Relaxed crystal structures

AgO (P42/mmc), no spin, relaxed in r2SCAN:
{"group": "P4_2/mmc", "cell": {"a": 3.091, "c": 11.932}, "sites": [["Ag", "2a", 0, 0, 0], ["Ag", "2f", 0.5, 0.5, 0.25], ["O", "4i", 0, 0.5, 0.1105]]}

AgO (P4/mbm), relaxed in r2SCAN:
{"group": "P4/mbm", "cell": {"a": 5.85, "c": 3.205}, "sites": [["Ag", "2a", 0, 0, 0], ["Ag", "2c", 0, 0.5, 0.5], ["O", "4g", 0.166, 0.666, 0]]}

AgO (P2/m), relaxed in r2SCAN:
{"group": "P2/m", "cell": {"a": 5.848, "b": 3.234, "c": 8.866, "beta": 97.8}, "sites": [["Ag", "1a", 0, 0, 0], ["Ag", "1e", 0.5, 0.5, 0], ["Ag", "2m", 0.5673, 0, 0.3276], ["Ag", "2n", 0.0693, 0.5, 0.3364], ["O", "2m", 0.3574, 0, 0.1091], ["O", "2m", 0.8792, 0, 0.2268], ["O", "2m", 0.2653, 0, 0.4423]]}

AgO (Cccm), relaxed in r2SCAN:
{"group": "Cccm", "cell": {"a": 3.15, "b": 5.937, "c": 11.285}, "sites": [["Ag", "4b", 0, 0.5, 0.25], ["Ag", "4e", 0.25, 0.25, 0], ["O", "8i", 0, 0, 0.1244]]}

AgO (C2), relaxed in r2SCAN:
{"group": "C2", "cell": {"a": 5.244, "b": 3.663, "c": 14.691, "beta": 109.4}, "sites": [["Ag", "2b", 0, 0, 0.5], ["Ag", "4c", 0.3073, 0.362, 0.1008], ["Ag", "4c", 0.4294, 0.8532, 0.3023], ["O", "2a", 0, 0.0478, 0], ["O", "4c", 0.119, 0.1637, 0.2026], ["O", "4c", 0.2293, 0.0284, 0.3994]]}

AgO (P42/mmc), relaxed in PBEsol:
{"group": "P4_2/mmc", "cell": {"a": 3.232, "c": 5.473}, "sites": [["Ag", "2c", 0, 0.5, 0], ["O", "2e", 0, 0, 0.25]]}
